Relaxed structures: Li2IrCl6

The amount of S in Li2IrCl6 was varied, by putting it in place of one Cl atom in cells of 36 and 9 atoms. In each cell the atoms and the lattice relaxed.

S substituting for Cl in Li2IrCl6 (R-3), 4.17% S, spin-polarized, relaxed in r2SCAN+rVV10 (doubtful):
36
Lattice="-0.007 -7.1294 -5.5674 -6.1407 3.6011 -5.6154 6.1445 3.6115 -5.6115" pbc="T T T"
Cl 2.117 0.121 -12.587
Cl -0.987 -1.851 -12.49
Cl -1.212 1.873 -12.54
Li -3.073 -1.727 -11.188
Li 3.078 -1.726 -11.17
Li 0.012 0.106 -11.236
Li 0.007 3.581 -11.158
Ir 0.015 7.18 -11.215
Ir 0.002 -3.483 -11.135
Cl -2.127 0.206 -9.875
Cl 4.061 0.193 -9.931
Cl 1.21 1.823 -9.927
Cl -2.173 3.519 -9.88
Cl 0.974 5.531 -9.888
Cl 4.227 -3.551 -9.848
Cl -1.89 -3.499 -9.791
Cl -5.175 -1.914 -9.82
Cl 0.932 -1.797 -9.841
S -1.259 -1.752 -7.055
Cl -4.087 -0.11 -6.998
Cl -0.952 -5.503 -6.895
Cl 2.073 -3.434 -6.9
Cl 2.038 -0.114 -6.919
Cl -0.912 1.949 -6.893
Cl 5.208 1.919 -6.931
Cl -4.203 3.593 -6.925
Cl 1.895 3.637 -6.929
Ir -2.969 -1.776 -5.767
Li -3.091 1.767 -5.668
Ir 3.021 -1.752 -5.587
Li 3.074 1.824 -5.642
Li 0.058 -3.709 -5.45
Li 0.07 0.21 -5.377
Cl 1.076 -1.773 -4.296
Cl -2.122 -0.088 -4.34
Cl 1.028 2.029 -4.208

S substituting for Cl in Li2IrCl6 (R-3), 4.17% S, spin-polarized, relaxed in rVV10:
36
Lattice="-0.0078 -7.1801 -5.5069 -6.1609 3.6368 -5.5682 6.1907 3.6631 -5.5827" pbc="T T T"
Cl 2.134 0.12 -12.525
Cl -1.183 1.924 -12.463
Cl -0.993 -1.826 -12.399
Li -3.087 -1.703 -11.08
Li 3.111 -1.739 -11.087
Li 0.025 0.149 -11.141
Li 0.024 3.64 -11.065
Ir 0.043 7.254 -11.141
Ir 0.009 -3.47 -11.012
Cl -2.098 0.223 -9.759
Cl 4.11 0.199 -9.842
Cl 1.238 1.869 -9.838
Cl -2.169 3.596 -9.764
Cl 1.029 5.578 -9.79
Cl 4.253 -3.564 -9.732
Cl -5.182 -1.903 -9.701
Cl 0.978 -1.75 -9.72
Cl -1.894 -3.459 -9.617
S -1.224 -1.792 -7.043
Cl -4.106 -0.107 -6.988
Cl -0.97 -5.542 -6.867
Cl 2.08 -3.455 -6.867
Cl 2.02 -0.087 -6.893
Cl 5.243 1.922 -6.919
Cl -4.187 3.624 -6.896
Cl 1.927 3.678 -6.909
Cl -0.932 1.977 -6.85
Ir -2.967 -1.8 -5.744
Li -3.106 1.763 -5.653
Li 3.103 1.859 -5.62
Ir 3.034 -1.743 -5.535
Li 0.061 -3.756 -5.401
Li 0.084 0.257 -5.314
Cl -2.115 -0.078 -4.29
Cl 1.047 -1.771 -4.242
Cl 1.056 2.071 -4.131

S substituting for Cl in Li2IrCl6 (R-3), 16.7% S, spin-polarized, relaxed in r2SCAN+rVV10:
9
Lattice="-3.0401 5.4138 -0.036 3.06 5.4248 -0.027 3.04 -1.7633 -5.6457" pbc="T T T"
Li 3.132 1.75 -5.527
Li 3.135 5.567 -5.507
Cl 4.175 3.656 -4.37
Cl 0.958 5.306 -4.367
Cl 0.988 2.026 -4.345
S -1.282 5.431 -1.49
Cl 2.065 3.703 -1.36
Cl 2.032 7.1 -1.393
Ir 0.077 -0.001 -0.122

S substituting for Cl in Li2IrCl6 (R-3), 16.7% S, spin-polarized, relaxed in rVV10:
9
Lattice="-3.0629 5.4632 -0.021 3.0881 5.4771 -0.0246 3.0762 -1.7871 -5.6017" pbc="T T T"
Li 3.174 1.766 -5.471
Li 3.177 5.608 -5.441
Cl 1.026 2.019 -4.277
Cl 4.209 3.681 -4.297
Cl 0.99 5.363 -4.296
S -1.275 5.487 -1.505
Cl 2.072 3.723 -1.37
Cl 2.031 7.178 -1.406
Ir 0.078 -0.001 -0.128
